Relaxed structures from a DFT study of an adlayer of CH3 on Si-terminated Mo5Si3(110)

They can include metastable forms and reference structures, such as a clean host or a free molecule. Learned potentials proposed many of the starting structures, and made any amorphous part.

A slab (C7H21Mo30Si24), relaxed in rev-vdW-DF2 with the first 21 atoms held:
82
Lattice="10.0396 0 0 -0.743 10.012 0 0 0 22.5" pbc="T T F"
Si 9.141 0.834 6
Si 7.344 2.503 6
Si 5.547 4.172 6
Si 3.75 5.84 6
Si 1.953 7.509 6
Si 0.156 9.178 6
Mo 6.842 0.161 7.01
Mo 1.4 1.508 7.01
Mo 3.248 3.498 7.01
Mo 7.846 4.845 7.01
Mo -0.346 6.835 7.01
Mo 4.251 8.183 7.01
Si 4.121 0.834 7.129
Si 0.527 4.172 7.129
Si 6.973 7.509 7.129
Mo 8.93 2.409 8.058
Mo 5.758 2.597 8.058
Mo 5.335 5.746 8.058
Mo 2.164 5.935 8.058
Mo 1.741 9.083 8.058
Mo 8.61 9.272 8.058
Mo 5.018 0.005 9.391
Si 0.758 0.832 9.399
Si 7.497 0.864 9.394
Mo 3.226 1.666 9.419
Mo 1.415 3.346 9.421
Si 3.865 4.184 9.392
Si 7.224 4.157 9.396
Mo -0.358 5.002 9.422
Mo 7.87 6.682 9.418
Si 0.296 7.504 9.39
Si 3.596 7.476 9.401
Mo 6.081 8.346 9.391
Mo 5.322 5.779 10.732
Mo 1.766 9.067 10.741
Mo 5.758 2.555 10.758
Mo 8.575 9.27 10.775
Mo 8.943 2.431 10.892
Mo 2.139 5.899 10.937
Si 4.124 0.816 11.692
Si 0.516 4.16 11.712
Si 6.942 7.513 11.691
Mo 6.807 0.118 11.775
Mo 1.461 1.515 11.824
Mo 3.235 3.442 11.841
Mo 7.839 4.896 11.835
Mo -0.422 6.814 11.82
Mo 4.266 8.226 11.793
Si 5.538 4.172 12.618
Si 0.169 9.176 12.647
Si 9.127 0.776 12.906
Si 7.246 2.458 12.9
Si 3.863 5.886 12.905
Si 1.945 7.547 12.922
C 5.29 9.315 13.716
H 1.677 1.764 13.845
C 2.433 2.623 13.768
H 8.066 5.147 13.847
C 8.872 5.961 13.76
H 4.486 8.485 13.763
H 5.548 0.101 14.298
H 1.933 3.438 14.315
H -0.319 5.525 14.309
H 8.429 6.784 14.342
H 6.106 8.865 14.303
H 3.279 2.237 14.357
C 9.307 0.666 14.83
C 6.894 2.545 14.799
C 4.309 5.886 14.786
C 1.76 7.594 14.848
H 5.877 2.942 14.946
H 5.381 5.639 14.864
H 0.193 0.133 15.09
H 0.75 7.941 15.102
H 8.46 0.136 15.289
H 6.947 1.567 15.29
H 9.372 1.672 15.269
H 7.592 3.236 15.298
H 3.748 5.11 15.329
H 1.889 6.596 15.29
H 4.156 6.854 15.277
H 2.492 8.277 15.306

A slab (C7H21Mo30Si24), relaxed in rev-vdW-DF2 with the first 21 atoms held:
82
Lattice="10.0396 0 0 -0.743 10.012 0 0 0 22.5" pbc="T T F"
Si 9.141 0.834 6
Si 7.344 2.503 6
Si 5.547 4.172 6
Si 3.75 5.84 6
Si 1.953 7.509 6
Si 0.156 9.178 6
Mo 6.842 0.161 7.01
Mo 1.4 1.508 7.01
Mo 3.248 3.498 7.01
Mo 7.846 4.845 7.01
Mo -0.346 6.835 7.01
Mo 4.251 8.183 7.01
Si 4.121 0.834 7.129
Si 0.527 4.172 7.129
Si 6.973 7.509 7.129
Mo 8.93 2.409 8.058
Mo 5.758 2.597 8.058
Mo 5.335 5.746 8.058
Mo 2.164 5.935 8.058
Mo 1.741 9.083 8.058
Mo 8.61 9.272 8.058
Mo 5.013 -0.001 9.419
Si 0.752 0.799 9.399
Si 7.477 0.826 9.396
Mo 3.229 1.669 9.391
Mo 1.424 3.342 9.392
Si 3.898 4.211 9.396
Si 7.203 4.182 9.396
Mo -0.365 5.005 9.418
Mo 7.864 6.686 9.421
Si 0.28 7.523 9.391
Si 3.627 7.488 9.392
Mo 6.081 8.331 9.422
Mo 8.963 2.4 10.737
Mo 5.717 2.609 10.747
Mo 2.17 5.9 10.765
Mo 1.737 9.109 10.753
Mo 5.351 5.777 10.913
Mo 8.591 9.239 10.915
Si 4.111 0.85 11.691
Si 0.535 4.147 11.692
Si 6.972 7.506 11.712
Mo 6.785 0.154 11.841
Mo 1.444 1.533 11.788
Mo 3.209 3.467 11.778
Mo 7.903 4.846 11.836
Mo -0.359 6.766 11.823
Mo 4.263 8.247 11.823
Si 7.34 2.501 12.616
Si 1.953 7.511 12.644
Si 9.181 0.94 12.891
Si 5.503 4.073 12.902
Si 3.691 5.832 12.922
Si 0.203 9.172 12.915
C 2.45 2.63 13.717
H 1.682 1.766 13.758
C 8.882 5.958 13.764
C 5.06 9.053 13.766
H 8.13 5.095 13.852
H 5.812 9.916 13.858
H 3.281 2.206 14.299
H 1.939 3.408 14.305
H -0.304 5.579 14.347
H 8.384 6.774 14.31
H 5.557 8.235 14.309
H 4.206 9.429 14.348
C 9.132 1.361 14.779
C 5.608 3.723 14.8
C 3.569 6.003 14.844
C 0.317 9.019 14.84
H 8.758 2.393 14.878
H 6.04 2.718 14.938
H 3.022 6.921 15.099
H 0.792 8.064 15.1
H 8.437 0.701 15.322
H 0.076 1.319 15.262
H 4.63 3.737 15.293
H 6.275 4.441 15.303
H 3.052 5.146 15.3
H 4.571 6.086 15.291
H 9.356 9.023 15.296
H 0.906 9.837 15.282

A slab (C9H27Mo30Si24), relaxed in rev-vdW-DF2 with the first 21 atoms held:
90
Lattice="10.0396 0 0 -0.743 10.012 0 0 0 22.5" pbc="T T F"
Si 9.141 0.834 6
Si 7.344 2.503 6
Si 5.547 4.172 6
Si 3.75 5.84 6
Si 1.953 7.509 6
Si 0.156 9.178 6
Mo 6.842 0.161 7.01
Mo 1.4 1.508 7.01
Mo 3.248 3.498 7.01
Mo 7.846 4.845 7.01
Mo -0.346 6.835 7.01
Mo 4.251 8.183 7.01
Si 4.121 0.834 7.129
Si 0.527 4.172 7.129
Si 6.973 7.509 7.129
Mo 8.93 2.409 8.058
Mo 5.758 2.597 8.058
Mo 5.335 5.746 8.058
Mo 2.164 5.935 8.058
Mo 1.741 9.083 8.058
Mo 8.61 9.272 8.058
Mo 5.009 0.014 9.398
Si 0.768 0.801 9.39
Si 7.496 0.841 9.39
Mo 3.224 1.673 9.406
Mo 1.415 3.351 9.398
Si 7.213 4.138 9.389
Si 3.902 4.178 9.39
Mo -0.37 5.01 9.406
Mo 7.861 6.688 9.399
Si 0.308 7.516 9.39
Si 3.619 7.476 9.39
Mo 6.075 8.347 9.406
Mo 8.948 2.416 10.799
Mo 5.748 2.568 10.832
Mo 5.355 5.753 10.799
Mo 2.154 5.904 10.832
Mo 1.761 9.091 10.799
Mo 8.599 9.242 10.832
Si 4.051 0.886 11.683
Si 0.457 4.223 11.683
Si 6.903 7.561 11.684
Mo 6.757 0.166 11.777
Mo 1.365 1.589 11.769
Mo 3.162 3.503 11.777
Mo 7.809 4.927 11.769
Mo -0.432 6.84 11.777
Mo 4.216 8.265 11.769
Si 9.054 0.648 12.894
Si 7.523 2.59 12.881
Si 5.46 3.985 12.894
Si 3.93 5.928 12.88
Si 1.866 7.323 12.894
Si 0.335 9.265 12.88
H 1.325 2.072 13.699
C 2.259 2.751 13.684
H 7.771 5.408 13.699
C 8.707 6.086 13.685
H 4.176 8.748 13.7
C 5.11 9.426 13.684
H 5.446 0.293 14.211
H 1.851 3.629 14.212
H 8.301 6.964 14.214
H 2.963 2.221 14.335
H 9.411 5.554 14.335
H 5.814 8.896 14.336
C 8.838 0.109 14.745
H 9.227 2.847 14.7
C 8.13 2.938 14.698
C 5.244 3.446 14.745
H 5.632 6.184 14.699
C 4.535 6.276 14.697
C 1.65 6.784 14.744
H 2.038 9.522 14.698
C 0.941 9.613 14.697
H 5.424 2.362 14.801
H 1.83 5.699 14.801
H 8.273 9.036 14.801
H 7.802 0.289 15.045
H 1.445 0.628 14.987
H 4.207 3.625 15.045
H 7.891 3.965 14.988
H 0.613 6.962 15.044
H 4.296 7.303 14.986
H 9.498 0.611 15.46
H 7.717 2.267 15.458
H 5.902 3.95 15.46
H 4.122 5.605 15.457
H 2.309 7.287 15.46
H 0.528 8.941 15.457

A slab (C9H27Mo30Si24), relaxed in rev-vdW-DF2 with the first 21 atoms held:
90
Lattice="10.0396 0 0 -0.743 10.012 0 0 0 22.5" pbc="T T F"
Si 9.141 0.834 6
Si 7.344 2.503 6
Si 5.547 4.172 6
Si 3.75 5.84 6
Si 1.953 7.509 6
Si 0.156 9.178 6
Mo 6.842 0.161 7.01
Mo 1.4 1.508 7.01
Mo 3.248 3.498 7.01
Mo 7.846 4.845 7.01
Mo -0.346 6.835 7.01
Mo 4.251 8.183 7.01
Si 4.121 0.834 7.129
Si 0.527 4.172 7.129
Si 6.973 7.509 7.129
Mo 8.93 2.409 8.058
Mo 5.758 2.597 8.058
Mo 5.335 5.746 8.058
Mo 2.164 5.935 8.058
Mo 1.741 9.083 8.058
Mo 8.61 9.272 8.058
Si 0.746 0.828 9.389
Si 7.475 0.868 9.39
Mo 3.233 1.655 9.398
Mo 1.424 3.334 9.406
Si 3.88 4.205 9.389
Si 7.192 4.165 9.389
Mo -0.361 4.993 9.398
Mo 7.87 6.671 9.406
Si 0.286 7.543 9.39
Si 3.597 7.503 9.389
Mo 6.084 8.33 9.398
Mo 4.275 10.008 9.406
Mo 8.94 2.44 10.831
Mo 5.739 2.59 10.798
Mo 5.345 5.776 10.83
Mo 2.144 5.928 10.798
Mo 1.751 9.114 10.831
Mo 8.59 9.266 10.798
Si 4.191 0.783 11.683
Si 0.597 4.121 11.683
Si 7.042 7.458 11.683
Mo 6.877 0.079 11.769
Mo 1.485 1.502 11.777
Mo 3.283 3.416 11.769
Mo 7.93 4.84 11.777
Mo -0.312 6.754 11.769
Mo 4.336 8.177 11.777
Si 9.228 1.022 12.894
Si 7.163 2.416 12.879
Si 5.633 4.359 12.894
Si 3.569 5.754 12.879
Si 2.039 7.697 12.894
Si -0.026 9.091 12.879
C 2.388 2.254 13.685
H 3.322 2.933 13.699
C 8.833 5.592 13.685
H -0.273 6.271 13.699
C 5.239 8.93 13.685
H 6.172 9.61 13.7
H 2.796 1.376 14.213
H 9.242 4.714 14.212
H 5.648 8.052 14.213
H 1.683 2.784 14.336
H 8.129 6.121 14.336
H 4.534 9.459 14.336
C 9.441 1.561 14.745
C 6.555 2.068 14.696
H 5.458 2.158 14.696
C 5.846 4.899 14.744
C 2.959 5.405 14.695
H 1.862 5.493 14.694
C 2.251 8.235 14.745
C -0.636 8.742 14.696
H 8.306 8.832 14.695
H 9.261 2.645 14.802
H 5.666 5.983 14.801
H 2.069 9.319 14.803
H 6.795 1.042 14.988
H 0.437 1.382 15.046
H 3.2 4.379 14.986
H 6.882 4.72 15.045
H -0.396 7.716 14.987
H 3.287 8.057 15.046
H 8.781 1.058 15.459
H 6.966 2.741 15.455
H 5.187 4.396 15.459
H 3.369 6.077 15.455
H 1.592 7.73 15.459
H -0.226 9.415 15.456

A slab (C9H27Mo30Si24), relaxed in rev-vdW-DF2 with the first 21 atoms held:
90
Lattice="10.0396 0 0 -0.743 10.012 0 0 0 22.5" pbc="T T F"
Si 9.141 0.834 6
Si 7.344 2.503 6
Si 5.547 4.172 6
Si 3.75 5.84 6
Si 1.953 7.509 6
Si 0.156 9.178 6
Mo 6.842 0.161 7.01
Mo 1.4 1.508 7.01
Mo 3.248 3.498 7.01
Mo 7.846 4.845 7.01
Mo -0.346 6.835 7.01
Mo 4.251 8.183 7.01
Si 4.121 0.834 7.129
Si 0.527 4.172 7.129
Si 6.973 7.509 7.129
Mo 8.93 2.409 8.058
Mo 5.758 2.597 8.058
Mo 5.335 5.746 8.058
Mo 2.164 5.935 8.058
Mo 1.741 9.083 8.058
Mo 8.61 9.272 8.058
Mo 5.023 0 9.391
Si 0.761 0.822 9.389
Si 7.473 0.887 9.389
Mo 3.23 1.657 9.398
Si 3.886 4.175 9.393
Si 7.192 4.15 9.357
Mo 7.862 6.68 9.374
Si 0.287 7.543 9.356
Si 3.573 7.508 9.387
Mo 6.086 8.337 9.405
Mo 1.416 3.344 9.513
Mo -0.349 4.983 9.459
Mo 9.021 2.459 10.845
Mo 5.777 2.583 10.8
Mo 2.115 5.847 10.832
Mo 5.304 5.807 10.76
Mo 1.742 9.073 10.797
Mo 8.54 9.3 10.772
Si 4.186 0.768 11.645
Mo 7.891 4.861 11.61
Mo -0.353 6.791 11.614
Si 7.052 7.434 11.716
Mo 6.841 0.079 11.767
Mo 1.523 1.456 11.8
Mo 3.302 3.38 11.808
Mo 4.34 8.172 11.761
Si 0.539 4.162 12.09
Si 5.637 4.349 12.771
Si 2.063 7.638 12.838
Si -0.006 9.081 12.781
Si 9.228 0.961 12.895
Si 7.227 2.382 12.852
Si 3.613 5.731 12.881
C 2.518 2.081 13.706
H 4.711 8.257 13.718
C 5.365 9.208 13.692
H 3.297 2.933 13.762
C 0.272 4.439 14.003
H 3.09 1.241 14.131
H 0.36 5.514 14.213
H 9.29 4.132 14.268
H 6.071 6.24 14.35
H 6.242 8.853 14.257
H 4.79 9.91 14.31
H 1.774 2.408 14.441
H 7.43 5.109 14.419
C 6.33 5.173 14.4
H 9.43 7.214 14.425
C 9.289 8.307 14.411
H 8.207 8.486 14.377
C 6.731 2.28 14.721
H 0.971 3.915 14.67
C 2.171 8.178 14.7
C 9.453 1.151 14.811
H 5.649 2.469 14.793
C 3.423 5.512 14.8
H 1.872 9.236 14.763
H 3.207 8.114 15.048
H 0.442 0.88 15.075
H 6.908 1.261 15.076
H 9.301 2.196 15.102
H 3.74 4.499 15.081
H 2.37 5.617 15.081
H 5.947 4.745 15.335
H -0.342 8.715 15.343
H 8.768 0.526 15.397
H 7.256 2.975 15.386
H 4.01 6.23 15.385
H 1.542 7.598 15.385

A slab (C9H27Mo30Si24), relaxed in rev-vdW-DF2 with the first 21 atoms held:
90
Lattice="10.0396 0 0 -0.743 10.012 0 0 0 22.5" pbc="T T F"
Si 9.141 0.834 6
Si 7.344 2.503 6
Si 5.547 4.172 6
Si 3.75 5.84 6
Si 1.953 7.509 6
Si 0.156 9.178 6
Mo 6.842 0.161 7.01
Mo 1.4 1.508 7.01
Mo 3.248 3.498 7.01
Mo 7.846 4.845 7.01
Mo -0.346 6.835 7.01
Mo 4.251 8.183 7.01
Si 4.121 0.834 7.129
Si 0.527 4.172 7.129
Si 6.973 7.509 7.129
Mo 8.93 2.409 8.058
Mo 5.758 2.597 8.058
Mo 5.335 5.746 8.058
Mo 2.164 5.935 8.058
Mo 1.741 9.083 8.058
Mo 8.61 9.272 8.058
Mo 5.007 0.014 9.401
Si 0.777 0.804 9.386
Si 7.481 0.853 9.388
Mo 3.223 1.673 9.405
Mo 1.413 3.355 9.421
Si 7.205 4.136 9.371
Si 3.91 4.168 9.388
Mo -0.371 5.007 9.406
Mo 7.84 6.703 9.43
Si 0.309 7.519 9.369
Si 3.614 7.485 9.388
Mo 6.067 8.354 9.41
Mo 8.969 2.423 10.788
Mo 5.764 2.569 10.824
Mo 5.33 5.776 10.795
Mo 2.162 5.881 10.81
Mo 1.759 9.073 10.79
Mo 8.567 9.278 10.803
Si 4.068 0.87 11.674
Si 0.424 4.265 11.749
Mo 7.798 4.872 11.685
Mo -0.376 6.882 11.69
Mo 6.77 0.147 11.794
Mo 1.377 1.59 11.769
Mo 3.166 3.493 11.777
Si 6.943 7.53 11.77
Mo 4.238 8.253 11.79
Si 9.075 0.666 12.891
Si 7.546 2.6 12.871
Si 5.451 3.972 12.876
Si 3.91 5.905 12.886
Si 1.864 7.299 12.871
Si 0.351 9.283 12.852
C 7.874 6.674 13.386
H 1.365 2.029 13.707
C 2.285 2.727 13.691
H 7.681 5.602 13.681
H 8.936 6.926 13.678
H 4.215 8.708 13.728
C 5.133 9.408 13.706
H 7.279 7.241 14.124
H 5.454 0.269 14.23
H 1.866 3.589 14.237
H 3.005 2.2 14.329
H 5.846 8.9 14.37
H 9.323 2.983 14.591
C 8.228 3.08 14.64
C 5.312 3.447 14.739
H 1.652 5.559 14.655
C 4.377 6.226 14.749
C 1.473 6.644 14.667
H 2.037 9.403 14.707
C 0.944 9.532 14.691
C 8.863 0.22 14.769
H 5.532 2.371 14.805
H 8.007 4.131 14.861
H 5.467 6.127 14.854
H 0.411 6.795 14.897
H 8.299 9.154 14.895
H 1.48 0.548 15.005
H 4.112 7.248 15.039
H 7.829 0.423 15.066
H 4.277 3.592 15.061
H 9.532 0.758 15.45
H 5.968 3.981 15.435
H 0.497 8.856 15.427
H 7.85 2.477 15.474
H 3.904 5.537 15.457
H 2.06 7.092 15.477

A slab (C10H30Mo30Si24), relaxed in rev-vdW-DF2 with the first 21 atoms held:
94
Lattice="10.0396 0 0 -0.743 10.012 0 0 0 22.5" pbc="T T F"
Si 9.141 0.834 6
Si 7.344 2.503 6
Si 5.547 4.172 6
Si 3.75 5.84 6
Si 1.953 7.509 6
Si 0.156 9.178 6
Mo 6.842 0.161 7.01
Mo 1.4 1.508 7.01
Mo 3.248 3.498 7.01
Mo 7.846 4.845 7.01
Mo -0.346 6.835 7.01
Mo 4.251 8.183 7.01
Si 4.121 0.834 7.129
Si 0.527 4.172 7.129
Si 6.973 7.509 7.129
Mo 8.93 2.409 8.058
Mo 5.758 2.597 8.058
Mo 5.335 5.746 8.058
Mo 2.164 5.935 8.058
Mo 1.741 9.083 8.058
Mo 8.61 9.272 8.058
Mo 5.016 0.01 9.39
Si 0.767 0.784 9.387
Si 7.481 0.848 9.385
Mo 3.227 1.669 9.389
Mo 1.429 3.338 9.378
Si 7.211 4.129 9.353
Si 3.926 4.179 9.388
Mo -0.351 4.99 9.413
Si 0.316 7.517 9.352
Si 3.619 7.493 9.388
Mo 7.853 6.69 9.452
Mo 6.09 8.332 9.51
Mo 8.974 2.366 10.788
Mo 5.74 2.606 10.823
Mo 5.393 5.811 10.838
Mo 2.218 5.882 10.801
Mo 1.729 9.092 10.792
Mo 8.539 9.209 10.845
Si 4.036 0.9 11.644
Si 0.456 4.242 11.716
Mo 7.776 4.83 11.655
Mo -0.346 6.897 11.652
Mo 6.732 0.198 11.782
Mo 1.352 1.624 11.757
Mo 3.14 3.513 11.767
Mo 4.205 8.284 11.786
Si 6.96 7.515 12.083
Si 1.901 7.385 12.842
Si 9.029 0.641 12.906
Si 7.456 2.543 12.856
Si 5.439 4.027 12.888
Si 3.921 5.958 12.899
Si 0.31 9.303 12.862
C 9.524 5.135 13.26
H 8.455 4.892 13.538
H -0.378 6.22 13.545
H 1.283 2.126 13.7
C 2.247 2.755 13.68
H 4.156 8.77 13.712
C 4.96 9.603 13.676
C 7.22 7.259 14.003
H 5.134 0.439 14.089
H 0.028 4.63 14.073
H 1.903 3.655 14.217
H 7.089 6.193 14.233
H 2.939 2.198 14.319
H 8.252 7.53 14.257
H 5.668 9.257 14.439
H 2.067 9.61 14.625
C 7.96 2.937 14.702
C 5.154 3.45 14.722
C 1.548 6.882 14.697
H 6.549 7.823 14.661
C 0.968 9.678 14.661
C 8.916 0.259 14.806
H 5.302 2.361 14.755
H 9.051 2.849 14.789
H 1.706 5.8 14.799
C 4.303 6.197 14.791
H 1.458 0.691 14.943
H 4.116 3.652 14.992
H 7.688 3.963 14.972
H 5.34 5.927 14.993
H 0.505 7.094 14.959
H 8.513 9.252 15.004
H 7.866 0.318 15.114
H 4.189 7.255 15.057
H 9.501 0.935 15.437
H 7.503 2.269 15.438
H 2.184 7.39 15.427
H 5.792 3.912 15.481
H 3.668 5.6 15.453
H 0.598 9.022 15.453

A slab (C10H30Mo30Si24), relaxed in rev-vdW-DF2 with the first 21 atoms held:
94
Lattice="10.0396 0 0 -0.743 10.012 0 0 0 22.5" pbc="T T F"
Si 9.141 0.834 6
Si 7.344 2.503 6
Si 5.547 4.172 6
Si 3.75 5.84 6
Si 1.953 7.509 6
Si 0.156 9.178 6
Mo 6.842 0.161 7.01
Mo 1.4 1.508 7.01
Mo 3.248 3.498 7.01
Mo 7.846 4.845 7.01
Mo -0.346 6.835 7.01
Mo 4.251 8.183 7.01
Si 4.121 0.834 7.129
Si 0.527 4.172 7.129
Si 6.973 7.509 7.129
Mo 8.93 2.409 8.058
Mo 5.758 2.597 8.058
Mo 5.335 5.746 8.058
Mo 2.164 5.935 8.058
Mo 1.741 9.083 8.058
Mo 8.61 9.272 8.058
Mo 5.016 0.013 9.384
Si 0.758 0.791 9.387
Si 7.486 0.849 9.391
Mo 3.224 1.672 9.382
Mo 1.423 3.345 9.358
Si 7.222 4.128 9.372
Si 3.911 4.191 9.387
Mo -0.37 5.011 9.365
Si 0.318 7.513 9.371
Si 3.61 7.494 9.395
Mo 7.853 6.692 9.467
Mo 6.085 8.334 9.528
Mo 8.957 2.381 10.806
Mo 5.734 2.608 10.817
Mo 5.399 5.811 10.829
Mo 2.198 5.902 10.832
Mo 1.731 9.097 10.791
Mo 8.542 9.194 10.846
Si 4.029 0.907 11.638
Si 0.516 4.181 11.581
Mo 1.373 1.592 11.746
Mo 7.835 4.877 11.718
Mo -0.372 6.812 11.714
Mo 6.708 0.234 11.781
Mo 3.163 3.493 11.758
Mo 4.172 8.295 11.791
Si 6.929 7.538 12.064
Si 9.021 0.636 12.899
Si 7.48 2.567 12.88
Si 5.462 4.034 12.879
Si 3.913 5.956 12.894
Si 1.858 7.353 12.892
Si 0.304 9.274 12.86
C 9.218 5.634 13.537
H 8.301 4.947 13.601
H 1.266 2.143 13.676
C 2.229 2.773 13.666
H 4.144 8.814 13.728
C 4.869 9.716 13.665
H -0.027 4.98 13.922
H 4.967 0.525 14.018
C 6.948 7.412 13.985
H 1.862 3.68 14.174
H 2.909 2.229 14.329
H 8.962 6.34 14.332
H 6.94 6.356 14.269
H 7.862 7.866 14.371
H 6.1 7.883 14.479
H 5.578 9.482 14.47
H 2.079 9.636 14.583
C 0.982 9.698 14.642
H 5.361 2.348 14.725
C 8 2.958 14.719
C 5.18 3.432 14.706
C 8.954 0.291 14.808
H 9.098 2.941 14.761
C 4.249 6.133 14.799
C 1.548 6.903 14.753
H 1.469 0.712 14.912
H 1.667 5.819 14.869
H 4.135 3.6 14.972
H 7.682 3.964 15.005
H 5.276 5.85 15.028
H 0.512 7.144 15
H 8.623 9.319 15.039
H 7.906 0.291 15.13
H 4.132 7.183 15.09
H 9.504 1.022 15.408
H 3.588 5.522 15.42
H 7.6 2.261 15.461
H 5.802 3.9 15.473
H 2.2 7.409 15.47
H 0.636 9.052 15.453

A slab (C10H30Mo30Si24), relaxed in rev-vdW-DF2 with the first 21 atoms held:
94
Lattice="10.0396 0 0 -0.743 10.012 0 0 0 22.5" pbc="T T F"
Si 9.141 0.834 6
Si 7.344 2.503 6
Si 5.547 4.172 6
Si 3.75 5.84 6
Si 1.953 7.509 6
Si 0.156 9.178 6
Mo 6.842 0.161 7.01
Mo 1.4 1.508 7.01
Mo 3.248 3.498 7.01
Mo 7.846 4.845 7.01
Mo -0.346 6.835 7.01
Mo 4.251 8.183 7.01
Si 4.121 0.834 7.129
Si 0.527 4.172 7.129
Si 6.973 7.509 7.129
Mo 8.93 2.409 8.058
Mo 5.758 2.597 8.058
Mo 5.335 5.746 8.058
Mo 2.164 5.935 8.058
Mo 1.741 9.083 8.058
Mo 8.61 9.272 8.058
Si 0.757 0.82 9.39
Si 7.484 0.878 9.387
Mo 3.227 1.656 9.385
Si 3.89 4.186 9.395
Si 7.182 4.169 9.371
Mo 7.869 6.671 9.364
Si 3.588 7.491 9.387
Si 0.277 7.553 9.371
Mo 6.076 8.337 9.357
Mo 4.275 10.01 9.382
Mo 1.414 3.348 9.527
Mo -0.353 4.99 9.468
Mo 8.997 2.489 10.846
Mo 5.769 2.585 10.79
Mo 5.301 5.781 10.83
Mo 2.1 5.872 10.829
Mo 1.765 9.074 10.816
Mo 8.582 9.301 10.805
Si 4.214 0.764 11.639
Si 6.982 7.502 11.58
Mo 6.87 0.078 11.747
Mo 7.87 4.873 11.713
Mo -0.335 6.806 11.717
Mo 1.535 1.437 11.78
Mo 3.328 3.388 11.79
Mo 4.337 8.19 11.758
Si 0.57 4.145 12.064
Si 9.262 1.036 12.898
Si 7.196 2.409 12.861
Si 5.641 4.331 12.892
Si 3.586 5.727 12.894
Si 2.039 7.65 12.88
Si 0.019 9.115 12.88
C 8.316 6.055 13.535
H 9.233 6.741 13.6
C 2.628 1.971 13.665
H 3.354 2.872 13.727
C 5.27 8.913 13.668
H 6.232 9.543 13.678
H 7.521 6.709 13.92
H 3.271 1.15 14.019
C 0.546 4.275 13.986
H 5.636 8.007 14.178
H 0.554 5.332 14.266
H 8.569 5.348 14.33
H 4.589 9.457 14.329
H 9.668 3.824 14.369
H 1.918 2.206 14.468
H 1.39 3.803 14.484
C 6.524 1.989 14.646
H 5.426 2.051 14.592
C 2.322 8.251 14.707
C -0.498 8.726 14.72
H 2.142 9.336 14.727
C 9.333 1.381 14.807
C 5.949 4.782 14.753
C 3.246 5.549 14.799
H 8.444 8.744 14.766
H 6.781 0.963 14.917
H 5.828 5.867 14.869
H 8.923 2.366 15.039
H 6.985 4.544 15.001
H 2.22 5.834 15.027
H -0.18 7.719 15.007
H 3.366 8.081 14.973
H 0.342 1.38 15.126
H 3.362 4.499 15.089
H 8.784 0.652 15.41
H 3.908 6.159 15.421
H 6.874 2.637 15.453
H 5.298 4.276 15.47
H 1.699 7.784 15.474
H -0.095 9.424 15.459

A slab (C10H30Mo30Si24), relaxed in rev-vdW-DF2 with the first 21 atoms held:
94
Lattice="10.0396 0 0 -0.743 10.012 0 0 0 22.5" pbc="T T F"
Si 9.141 0.834 6
Si 7.344 2.503 6
Si 5.547 4.172 6
Si 3.75 5.84 6
Si 1.953 7.509 6
Si 0.156 9.178 6
Mo 6.842 0.161 7.01
Mo 1.4 1.508 7.01
Mo 3.248 3.498 7.01
Mo 7.846 4.845 7.01
Mo -0.346 6.835 7.01
Mo 4.251 8.183 7.01
Si 4.121 0.834 7.129
Si 0.527 4.172 7.129
Si 6.973 7.509 7.129
Mo 8.93 2.409 8.058
Mo 5.758 2.597 8.058
Mo 5.335 5.746 8.058
Mo 2.164 5.935 8.058
Mo 1.741 9.083 8.058
Mo 8.61 9.272 8.058
Si 0.737 0.831 9.371
Si 7.485 0.849 9.395
Mo 1.424 3.333 9.364
Si 3.872 4.215 9.372
Si 7.183 4.153 9.387
Mo -0.369 5 9.357
Mo 7.87 6.672 9.382
Si 3.608 7.495 9.39
Si 0.296 7.552 9.387
Mo 6.079 8.331 9.384
Mo 5.009 0.01 9.528
Mo 3.241 1.652 9.467
Mo 8.896 2.443 10.831
Mo 5.695 2.535 10.829
Mo 5.36 5.736 10.816
Mo 2.137 5.964 10.805
Mo 1.809 9.164 10.846
Mo 8.62 9.259 10.79
Si 0.539 4.164 11.58
Si 7.066 7.438 11.639
Mo 1.426 1.535 11.713
Mo 3.259 3.469 11.717
Mo -0.318 6.752 11.747
Mo 6.922 0.051 11.79
Mo 7.932 4.851 11.758
Mo 4.387 8.111 11.78
Si 4.164 0.809 12.064
Si 9.236 0.993 12.891
Si 7.181 2.389 12.895
Si 5.633 4.312 12.88
Si 3.614 5.778 12.879
Si 2.073 7.71 12.897
Si 0.009 9.083 12.86
C 1.874 2.715 13.536
H 2.79 3.403 13.601
C 8.87 5.569 13.667
H -0.206 6.197 13.676
C 5.48 8.644 13.665
H 6.207 9.544 13.727
H 1.078 3.368 13.921
C 4.147 0.939 13.985
H 6.123 7.823 14.019
H 9.237 4.66 14.171
H 2.129 2.007 14.33
H 4.153 1.996 14.264
H 8.192 6.11 14.333
H 3.235 0.485 14.376
H 4.996 0.47 14.479
H 4.771 8.88 14.469
H 8.277 8.722 14.59
C 9.374 8.659 14.644
C 5.914 4.915 14.706
C 3.095 5.389 14.719
H 5.731 5.999 14.727
C 9.546 1.44 14.752
C 6.845 2.215 14.8
H 1.997 5.407 14.764
C 2.145 8.057 14.806
H 9.428 2.525 14.871
H -0.409 7.632 14.912
H 0.542 1.199 14.998
H 5.82 2.499 15.03
H 3.413 4.383 15.006
H 6.959 4.747 14.974
H 1.736 9.043 15.036
H 6.962 1.165 15.092
H 3.194 8.055 15.124
H 7.509 2.826 15.419
H 1.595 7.328 15.41
H 8.895 0.934 15.47
H 5.293 4.446 15.474
H 3.497 6.087 15.459
H -0.316 9.305 15.453
